Relaxed structures: Pnnm OsAs2(101) on Fd-3m Si(100)

2 cells of OsAs2(101) on 5 of Si(100), with [11-1] along [01-3]; the film is strained by −2.0% and −2.1% in the plane and +0.6% along its normal. The learned potential PET-MAD placed the film on the substrate, for up to three pairs of terminations. DFT then relaxed up to 6 Å on each side of the interface, with the rest of the substrate held and the rest of the film rigid, and the same atoms of each slab alone.

The interface (72 As, 10 H, 36 Os and 85 Si atoms), relaxed in r2SCAN+rVV10:
203
Lattice="3.8403 7.6806 0 -7.6806 3.8403 0 0 0 60.48" pbc="T T F"
H -1.918 1.659 6.839
H -5.758 5.5 6.839
H -1.918 5.5 6.839
H 1.923 5.5 6.839
H -1.918 9.34 6.839
H -5.766 3.691 7.989
H -1.926 3.691 7.989
H -5.766 7.531 7.989
H -1.926 7.531 7.989
H 1.915 7.531 7.989
Si -1.921 2.223 8.213
Si -5.761 6.063 8.213
Si -1.92 6.063 8.213
Si 1.92 6.063 8.213
Si -1.921 9.904 8.213
Si -0.001 1.895 9.504
Si -3.842 5.736 9.504
Si -0.001 5.736 9.504
Si -3.842 9.576 9.504
Si -0.001 9.576 9.504
Si -3.84 3.818 10.86
Si 0 3.818 10.86
Si -3.84 7.658 10.86
Si 0 7.658 10.86
Si -3.84 11.498 10.86
Si -5.761 3.842 12.216
Si -1.921 3.842 12.216
Si 1.92 3.842 12.216
Si -1.921 7.683 12.216
Si 1.92 7.683 12.216
Si -1.92 1.92 13.571
Si -5.76 5.76 13.571
Si -1.92 5.76 13.571
Si 1.92 5.76 13.571
Si -1.92 9.601 13.571
Si -3.84 1.92 14.929
Si 0 1.92 14.929
Si -3.84 5.76 14.929
Si 0 5.76 14.929
Si -3.84 9.601 14.929
Si 0 0 16.286
Si -3.84 3.84 16.286
Si 0 3.84 16.286
Si -3.84 7.681 16.286
Si 0 7.681 16.286
Si -5.76 3.84 17.644
Si -1.92 3.84 17.644
Si 1.92 3.84 17.644
Si -1.92 7.681 17.644
Si 1.92 7.681 17.644
Si -1.92 1.92 19.002
Si -5.76 5.76 19.002
Si -1.92 5.76 19.002
Si 1.92 5.76 19.002
Si -1.92 9.601 19.002
Si -3.84 1.92 20.36
Si 0 1.92 20.36
Si -3.84 5.76 20.36
Si 0 5.76 20.36
Si -3.84 9.601 20.36
Si 0 0 21.717
Si -3.84 3.84 21.717
Si 0 3.84 21.717
Si -3.84 7.681 21.717
Si 0 7.681 21.717
Si -5.76 3.84 23.075
Si -1.92 3.84 23.075
Si 1.92 3.84 23.075
Si -1.92 7.681 23.075
Si 1.92 7.681 23.075
Si -1.92 1.92 24.433
Si -5.76 5.76 24.433
Si -1.92 5.76 24.433
Si 1.92 5.76 24.433
Si -1.92 9.601 24.433
Si -0.025 1.851 25.749
Si -3.837 1.973 25.804
Si -3.805 5.781 25.845
Si -0.021 5.813 25.776
Si -3.834 9.505 25.782
Si -0.068 3.821 26.994
Si -3.827 11.421 27.079
Si -3.784 3.875 27.223
Si -0.01 7.751 27.162
Si -3.842 7.666 27.297
Si 1.728 3.766 28.414
Si -5.768 3.943 28.446
Si 1.942 7.491 28.441
Si -1.823 3.822 28.585
Si -1.879 7.883 28.685
Si -1.247 1.703 29.623
Si -1.148 5.881 29.707
Si 1.246 5.603 29.751
Si -6.25 5.742 29.856
Si -1.739 9.934 30.006
As -3.876 10.254 31.32
As -4.483 6.899 31.373
As -2.216 4.427 31.477
As 1.265 8.852 31.494
Os -0.108 1.225 31.803
Os -2.075 6.814 31.891
Os -4.049 2.996 31.972
Os 1.854 5.033 31.992
As -0.02 3.567 32.316
As -5.417 4.919 32.372
As 0.305 6.791 32.354
As -2.042 9.213 32.497
As 3.218 7.802 34.029
As -2.957 2.521 34.133
As -2.56 5.853 34.1
As -4.852 8.271 34.139
Os -0.582 2.497 34.559
Os -4.433 4.397 34.608
Os 1.356 6.354 34.575
Os -2.5 8.221 34.65
As -0.512 4.889 35.046
As -5.903 6.293 35.052
As -0.138 8.206 35.067
As -2.461 10.644 35.056
As -1.094 1.469 36.785
As -3.396 3.911 36.787
As 2.364 5.831 36.787
As -3.014 7.23 36.785
Os -1.037 3.864 37.252
Os -4.878 5.785 37.252
Os 0.882 7.705 37.252
Os -2.957 9.625 37.252
As 1.328 3.831 37.716
As -6.736 4.336 37.718
As -0.976 6.256 37.718
As -0.593 9.591 37.716
As -1.552 2.842 39.443
As -3.854 5.284 39.446
As 1.907 7.204 39.446
As -3.472 8.603 39.443
Os -1.495 5.237 39.911
Os -5.336 7.158 39.911
Os 0.424 9.079 39.911
Os -3.415 10.998 39.911
As 0.486 1.869 40.377
As -4.891 3.284 40.375
As 0.87 5.204 40.375
As -1.434 7.63 40.377
As -2.009 4.216 42.102
As -4.311 6.657 42.104
As 1.449 8.578 42.104
As -3.929 9.976 42.102
Os -0.032 0.85 42.57
Os -3.874 2.771 42.57
Os 1.887 4.691 42.57
Os -1.953 6.611 42.57
As 0.029 3.243 43.035
As -5.348 4.657 43.034
As 0.412 6.577 43.034
As -1.891 9.003 43.035
As -2.849 2.27 44.763
As -2.467 5.589 44.761
As 3.293 7.509 44.761
As -4.769 8.031 44.763
Os -0.49 2.224 45.228
Os -4.332 4.144 45.228
Os 1.429 6.065 45.228
Os -2.41 7.984 45.228
As -0.429 4.616 45.694
As -5.806 6.03 45.692
As -0.046 7.95 45.692
As -2.349 10.376 45.694
As -1.005 1.202 47.419
As -3.307 3.643 47.422
As 2.454 5.564 47.422
As -2.925 6.962 47.419
Os -0.948 3.597 47.887
Os -4.789 5.518 47.887
Os 0.971 7.438 47.887
Os -2.868 9.357 47.887
As 1.417 3.563 48.351
As -6.647 4.069 48.353
As -0.887 5.989 48.353
As -0.503 9.324 48.351
As -1.483 2.616 50.1
As -3.767 5.058 50.102
As 1.994 6.979 50.102
As -3.403 8.377 50.1
Os -1.419 4.989 50.526
Os -5.244 6.915 50.526
Os 0.517 8.835 50.526
Os -3.339 10.749 50.526
As 0.565 1.63 50.986
As -4.814 3.041 50.988
As 0.947 4.961 50.988
As -1.355 7.391 50.986
As -1.968 4.064 52.968
As -4.243 6.508 52.971
As 1.517 8.428 52.971
As -3.888 9.825 52.968
Os 0.097 0.707 53.098
Os -3.883 2.583 53.097
Os 1.878 4.503 53.097
Os -1.823 6.467 53.098
As 0.117 3.017 53.651
As -5.283 4.416 53.652
As 0.477 6.336 53.652
As -1.803 8.777 53.651

The strained slab of Pnnm OsAs2(101) alone (72 As and 36 Os atoms), relaxed in r2SCAN+rVV10:
108
Lattice="3.8403 7.6806 0 -7.6806 3.8403 0 0 0 35.84" pbc="T T F"
As -2.114 4.439 6.822
As -4.413 6.874 6.832
As 1.347 8.794 6.832
As -4.034 10.199 6.822
Os -0.194 0.989 7.391
Os -3.88 2.962 7.395
Os 1.88 4.882 7.395
Os -2.113 6.75 7.391
As -0.026 3.384 7.595
As -5.451 4.777 7.598
As 0.309 6.697 7.598
As -1.946 9.145 7.595
As -2.954 2.512 9.507
As -2.585 5.834 9.504
As 3.176 7.754 9.505
As -4.874 8.272 9.507
Os -0.594 2.493 9.958
Os -4.462 4.405 9.957
Os 1.298 6.325 9.957
Os -2.514 8.254 9.958
As -0.542 4.859 10.4
As -5.924 6.267 10.401
As -0.163 8.187 10.401
As -2.462 10.62 10.4
As -1.12 1.464 12.142
As -3.422 3.905 12.144
As 2.338 5.825 12.144
As -3.041 7.224 12.142
Os -1.063 3.859 12.609
Os -4.905 5.779 12.609
Os 0.855 7.7 12.609
Os -2.984 9.619 12.609
As 1.301 3.825 13.073
As -6.763 4.331 13.075
As -1.002 6.251 13.075
As -0.619 9.585 13.073
As -1.578 2.837 14.8
As -3.88 5.278 14.802
As 1.88 7.199 14.802
As -3.498 8.597 14.8
Os -1.521 5.232 15.268
Os -5.363 7.153 15.268
Os 0.398 9.073 15.268
Os -3.441 10.992 15.268
As 0.46 1.864 15.734
As -4.917 3.278 15.732
As 0.843 5.198 15.732
As -1.46 7.624 15.734
As -2.036 4.21 17.459
As -4.338 6.652 17.461
As 1.422 8.572 17.461
As -3.956 9.97 17.459
Os -0.059 0.845 17.926
Os -3.9 2.765 17.927
Os 1.86 4.686 17.927
Os -1.979 6.605 17.926
As 0.002 3.237 18.392
As -5.375 4.651 18.391
As 0.386 6.572 18.391
As -1.918 8.997 18.392
As -2.876 2.264 20.12
As -2.494 5.583 20.118
As 3.267 7.503 20.118
As -4.796 8.025 20.12
Os -0.517 2.218 20.585
Os -4.358 4.139 20.585
Os 1.402 6.059 20.585
Os -2.437 7.978 20.585
As -5.833 6.025 21.049
As -0.072 7.945 21.049
As -0.456 4.61 21.051
As -2.376 10.371 21.051
As -1.031 1.196 22.776
As -3.333 3.638 22.779
As 2.427 5.558 22.779
As -2.951 6.957 22.776
Os -0.974 3.591 23.244
Os -4.816 5.512 23.244
Os 0.945 7.432 23.244
Os -2.894 9.352 23.244
As 1.39 3.558 23.708
As -6.674 4.063 23.71
As -0.913 5.984 23.71
As -0.53 9.318 23.708
As -1.51 2.61 25.457
As -3.793 5.053 25.458
As 1.967 6.973 25.458
As -3.43 8.371 25.457
Os -1.445 4.983 25.883
Os -5.27 6.909 25.883
Os 0.49 8.829 25.883
Os -3.365 10.743 25.883
As 0.539 1.624 26.343
As -4.84 3.035 26.345
As 0.92 4.955 26.345
As -1.382 7.385 26.343
As -1.994 4.059 28.325
As -4.269 6.502 28.328
As 1.491 8.422 28.328
As -3.914 9.819 28.325
Os 0.071 0.701 28.455
Os -3.909 2.578 28.454
Os 1.851 4.498 28.454
Os -1.85 6.461 28.455
As 0.091 3.011 29.008
As -5.31 4.41 29.009
As 0.451 6.33 29.009
As -1.829 8.771 29.008
